Relaxed structures from a DFT study of CF4 adsorbed on bare Si0.5Ge0.5(100), with buckled dimers (p(2×2))

They can include metastable forms and reference structures, such as a clean host or a free molecule. Learned potentials proposed many of the starting structures, and made any amorphous part.

A slab (CF4Ge28H16Si28), relaxed in r2SCAN+rVV10 with the first 32 atoms held:
77
Lattice="11.0667 0 0 0 11.0667 0 0 0 27" pbc="T T F"
H 3.598 0.842 5.015
H 9.121 0.841 5.006
H 4.704 1.916 5.021
H 10.257 1.954 5.036
H 0.807 3.582 5.037
H 6.372 3.599 5.017
H 1.93 4.685 5.029
H 7.483 4.721 5.046
H 9.133 6.326 5.044
H 3.584 6.371 5
H 4.724 7.489 5.036
H 10.237 7.505 5.044
H 0.831 9.102 5.049
H 6.342 9.119 5.042
H 1.928 10.234 5.017
H 7.467 10.225 5.018
Ge 2.767 0 5.959
Ge 8.3 0 5.959
Si 0 2.767 5.959
Ge 5.533 2.767 5.959
Ge 2.767 5.533 5.959
Si 8.3 5.533 5.959
Si 0 8.3 5.959
Si 5.533 8.3 5.959
Si 1.383 1.383 7.343
Ge 6.917 1.383 7.343
Si 4.15 4.15 7.343
Ge 9.683 4.15 7.343
Si 1.383 6.917 7.343
Si 6.917 6.917 7.343
Ge 4.15 9.683 7.343
Ge 9.683 9.683 7.343
Si 2.71 2.83 8.671
Si 0.041 5.525 8.702
Ge 5.546 5.516 8.724
Ge 2.772 8.252 8.739
Si 8.242 8.327 8.686
Si 5.539 11.063 8.717
Ge 0.008 0.03 8.765
Ge 8.349 2.714 8.788
Ge 4.097 1.409 9.98
Ge 9.641 6.916 9.972
Si 1.42 9.677 10.046
Si 1.349 4.144 10.137
Si 6.956 4.138 10.057
Si 9.731 1.377 10.24
Ge 4.184 6.9 10.228
Ge 6.889 9.688 10.176
Ge 5.541 2.773 11.41
Si 8.279 5.543 11.353
Ge 11.055 8.318 11.389
Si 2.769 11.055 11.351
Si 0.039 2.763 11.576
Ge 2.727 5.491 11.622
Si 5.539 8.309 11.639
Ge 8.345 11.051 11.658
Si 1.48 1.319 12.829
Si 7.015 6.88 12.85
Si 4.06 9.742 12.846
Ge 9.616 4.203 12.87
Ge 6.989 1.526 13.04
Ge 4.053 3.982 13.045
Ge 1.454 7.08 13.016
Si 9.637 9.501 12.988
Si 4.859 0.707 13.645
Si 6.174 4.842 13.634
Si 0.645 10.347 13.597
Si 10.392 6.305 13.657
Ge 3.103 2.179 14.526
Ge 7.892 3.337 14.536
Ge 8.655 7.81 14.488
Ge 2.401 8.881 14.496
F 10.403 1.136 15.918
F 8.498 0.11 15.995
C 9.609 0.375 16.666
F 10.236 10.31 16.947
F 9.313 1.012 17.782

A slab (CF4Ge28H16Si28), relaxed in r2SCAN+rVV10 with the first 32 atoms held:
77
Lattice="11.0667 0 0 0 11.0667 0 0 0 27" pbc="T T F"
H 3.598 0.842 5.015
H 9.121 0.841 5.006
H 4.704 1.916 5.021
H 10.257 1.954 5.036
H 0.807 3.582 5.037
H 6.372 3.599 5.017
H 1.93 4.685 5.029
H 7.483 4.721 5.046
H 9.133 6.326 5.044
H 3.584 6.371 5
H 4.724 7.489 5.036
H 10.237 7.505 5.044
H 0.831 9.102 5.049
H 6.342 9.119 5.042
H 1.928 10.234 5.017
H 7.467 10.225 5.018
Ge 2.767 0 5.959
Ge 8.3 0 5.959
Si 0 2.767 5.959
Ge 5.533 2.767 5.959
Ge 2.767 5.533 5.959
Si 8.3 5.533 5.959
Si 0 8.3 5.959
Si 5.533 8.3 5.959
Si 1.383 1.383 7.343
Ge 6.917 1.383 7.343
Si 4.15 4.15 7.343
Ge 9.683 4.15 7.343
Si 1.383 6.917 7.343
Si 6.917 6.917 7.343
Ge 4.15 9.683 7.343
Ge 9.683 9.683 7.343
Si 2.71 2.83 8.671
Si 0.041 5.525 8.701
Ge 5.546 5.516 8.724
Ge 2.772 8.252 8.739
Si 8.242 8.327 8.686
Si 5.54 11.063 8.717
Ge 0.008 0.03 8.765
Ge 8.349 2.715 8.788
Ge 4.097 1.409 9.98
Ge 9.641 6.916 9.972
Si 1.42 9.677 10.046
Si 1.349 4.145 10.137
Si 6.956 4.138 10.058
Si 9.732 1.377 10.24
Ge 4.185 6.9 10.228
Ge 6.89 9.688 10.176
Ge 5.541 2.773 11.411
Si 8.279 5.543 11.353
Ge 11.055 8.318 11.388
Si 2.769 11.055 11.35
Si 0.04 2.764 11.576
Ge 2.727 5.491 11.622
Si 5.54 8.309 11.639
Ge 8.345 11.051 11.658
Si 1.481 1.32 12.829
Si 4.062 9.743 12.845
Ge 9.617 4.203 12.87
Si 7.016 6.881 12.85
Ge 6.991 1.527 13.04
Ge 4.054 3.983 13.045
Ge 1.455 7.081 13.016
Si 9.639 9.502 12.987
Si 4.861 0.708 13.645
Si 6.175 4.843 13.634
Si 0.647 10.348 13.596
Si 10.392 6.306 13.656
Ge 3.104 2.179 14.526
Ge 7.893 3.338 14.537
Ge 8.656 7.811 14.489
Ge 2.402 8.882 14.496
F 10.432 1.154 15.918
F 8.527 0.127 15.993
C 9.639 0.39 16.663
F 10.266 10.323 16.939
F 9.344 1.022 17.783

A slab (CF4Ge28H16Si28), relaxed in r2SCAN+rVV10 with the first 32 atoms held:
77
Lattice="11.0667 0 0 0 11.0667 0 0 0 27" pbc="T T F"
H 3.598 0.842 5.015
H 9.121 0.841 5.006
H 4.704 1.916 5.021
H 10.257 1.954 5.036
H 0.807 3.582 5.037
H 6.372 3.599 5.017
H 1.93 4.685 5.029
H 7.483 4.721 5.046
H 9.133 6.326 5.044
H 3.584 6.371 5
H 4.724 7.489 5.036
H 10.237 7.505 5.044
H 0.831 9.102 5.049
H 6.342 9.119 5.042
H 1.928 10.234 5.017
H 7.467 10.225 5.018
Ge 2.767 0 5.959
Ge 8.3 0 5.959
Si 0 2.767 5.959
Ge 5.533 2.767 5.959
Ge 2.767 5.533 5.959
Si 8.3 5.533 5.959
Si 0 8.3 5.959
Si 5.533 8.3 5.959
Si 1.383 1.383 7.343
Ge 6.917 1.383 7.343
Si 4.15 4.15 7.343
Ge 9.683 4.15 7.343
Si 1.383 6.917 7.343
Si 6.917 6.917 7.343
Ge 4.15 9.683 7.343
Ge 9.683 9.683 7.343
Si 2.71 2.83 8.672
Si 0.042 5.526 8.701
Ge 5.545 5.516 8.724
Ge 2.772 8.252 8.74
Si 8.242 8.327 8.686
Si 5.538 11.062 8.717
Ge 0.008 0.03 8.765
Ge 8.35 2.714 8.786
Ge 4.095 1.407 9.98
Ge 9.644 6.919 9.972
Si 1.421 9.678 10.049
Si 1.351 4.146 10.137
Si 6.958 4.137 10.055
Si 9.732 1.377 10.24
Ge 4.184 6.899 10.229
Ge 6.887 9.685 10.175
Si 8.282 5.544 11.349
Ge 5.541 2.772 11.404
Ge 11.057 8.319 11.392
Si 2.768 11.055 11.356
Si 0.041 2.766 11.575
Ge 2.729 5.491 11.626
Si 5.539 8.305 11.641
Ge 8.344 11.049 11.653
Si 1.479 1.326 12.834
Si 7.017 6.873 12.848
Si 4.061 9.739 12.85
Ge 9.616 4.204 12.867
Ge 6.988 1.523 13.032
Ge 4.063 3.979 13.04
Ge 1.453 7.081 13.02
Si 9.632 9.503 12.989
Si 4.859 0.705 13.642
Si 6.188 4.828 13.631
Si 0.635 10.358 13.6
Si 10.39 6.305 13.661
Ge 3.111 2.182 14.526
Ge 7.905 3.32 14.542
Ge 8.65 7.81 14.489
Ge 2.39 8.892 14.492
F 2.905 5.644 15.994
F 4.818 6.659 15.962
C 4.001 5.904 16.691
F 4.614 4.769 16.989
F 3.682 6.545 17.799

A slab (CF4Ge28H16Si28), relaxed in r2SCAN+rVV10 with the first 32 atoms held:
77
Lattice="11.0667 0 0 0 11.0667 0 0 0 27" pbc="T T F"
H 3.598 0.842 5.015
H 9.121 0.841 5.006
H 4.704 1.916 5.021
H 10.257 1.954 5.036
H 0.807 3.582 5.037
H 6.372 3.599 5.017
H 1.93 4.685 5.029
H 7.483 4.721 5.046
H 9.133 6.326 5.044
H 3.584 6.371 5
H 4.724 7.489 5.036
H 10.237 7.505 5.044
H 0.831 9.102 5.049
H 6.342 9.119 5.042
H 1.928 10.234 5.017
H 7.467 10.225 5.018
Ge 2.767 0 5.959
Ge 8.3 0 5.959
Si 0 2.767 5.959
Ge 5.533 2.767 5.959
Ge 2.767 5.533 5.959
Si 8.3 5.533 5.959
Si 0 8.3 5.959
Si 5.533 8.3 5.959
Si 1.383 1.383 7.343
Ge 6.917 1.383 7.343
Si 4.15 4.15 7.343
Ge 9.683 4.15 7.343
Si 1.383 6.917 7.343
Si 6.917 6.917 7.343
Ge 4.15 9.683 7.343
Ge 9.683 9.683 7.343
Si 2.71 2.83 8.672
Si 0.042 5.525 8.703
Ge 5.545 5.515 8.723
Ge 2.772 8.252 8.741
Si 8.242 8.327 8.685
Si 5.538 11.063 8.719
Ge 0.009 0.03 8.764
Ge 8.35 2.715 8.788
Ge 4.092 1.406 9.982
Ge 9.639 6.915 9.971
Si 1.417 9.676 10.047
Si 1.353 4.146 10.138
Si 6.951 4.135 10.056
Si 9.736 1.379 10.24
Ge 4.186 6.898 10.229
Ge 6.89 9.687 10.175
Si 8.275 5.54 11.349
Ge 5.538 2.77 11.41
Ge 11.054 8.315 11.388
Si 2.764 11.052 11.356
Si 0.044 2.767 11.577
Ge 2.731 5.49 11.627
Si 5.542 8.305 11.639
Ge 8.35 11.05 11.653
Si 1.483 1.327 12.84
Si 4.065 9.741 12.842
Ge 9.618 4.211 12.861
Si 7.02 6.879 12.854
Ge 7.001 1.527 13.035
Ge 1.458 7.086 13.015
Si 9.642 9.505 12.987
Ge 4.065 3.984 13.05
Si 4.873 0.704 13.634
Si 6.189 4.838 13.646
Si 10.391 6.316 13.648
Si 0.646 10.357 13.606
Ge 3.126 2.172 14.525
Ge 7.915 3.329 14.54
Ge 8.658 7.817 14.491
Ge 2.403 8.886 14.493
F 0.687 4.439 15.977
F 2.599 5.455 16
C 1.498 5.21 16.695
F 0.884 6.351 16.964
F 1.81 4.594 17.819
